Relaxed crystal structures

Hf5AgSb3 (P63/mcm), no spin, relaxed in r2SCAN:
{"group": "P6_3/mcm", "cell": {"a": 8.626, "c": 5.781}, "sites": [["Hf", "4d", "1/3", "2/3", 0], ["Hf", "6g", 0.2804, 0, 0.25], ["Ag", "2b", 0, 0, 0], ["Sb", "6g", 0.6201, 0, 0.25]]}

Hf5AgSn3 (P63/mcm), relaxed in PBEsol:
{"group": "P6_3/mcm", "cell": {"a": 8.572, "c": 5.809}, "sites": [["Hf", "4d", "1/3", "2/3", 0], ["Hf", "6g", 0.2841, 0, 0.25], ["Ag", "2b", 0, 0, 0], ["Sn", "6g", 0.6225, 0, 0.25]]}

Hf5AgBi3 (P63/mcm), relaxed in r2SCAN:
{"group": "P6_3/mcm", "cell": {"a": 8.801, "c": 5.861}, "sites": [["Hf", "4d", "1/3", "2/3", 0], ["Hf", "6g", 0.2767, 0, 0.25], ["Ag", "2b", 0, 0, 0], ["Bi", "6g", 0.6198, 0, 0.25]]}

Hf5AuSn3 (P63/mcm), no spin, relaxed in r2SCAN:
{"group": "P6_3/mcm", "cell": {"a": 8.635, "c": 5.864}, "sites": [["Hf", "4d", "1/3", "2/3", 0], ["Hf", "6g", 0.2776, 0, 0.25], ["Au", "2b", 0, 0, 0], ["Sn", "6g", 0.6163, 0, 0.25]]}

Hf5CuBi3 (P63/mcm), relaxed in r2SCAN:
{"group": "P6_3/mcm", "cell": {"a": 8.709, "c": 5.804}, "sites": [["Hf", "4d", "1/3", "2/3", 0], ["Hf", "6g", 0.2573, 0, 0.25], ["Cu", "2b", 0, 0, 0], ["Bi", "6g", 0.6127, 0, 0.25]]}

Zr5AgBi3 (P63/mcm), relaxed in r2SCAN:
{"group": "P6_3/mcm", "cell": {"a": 8.871, "c": 5.964}, "sites": [["Zr", "4d", "1/3", "2/3", 0], ["Zr", "6g", 0.2757, 0, 0.25], ["Ag", "2b", 0, 0, 0], ["Bi", "6g", 0.6198, 0, 0.25]]}
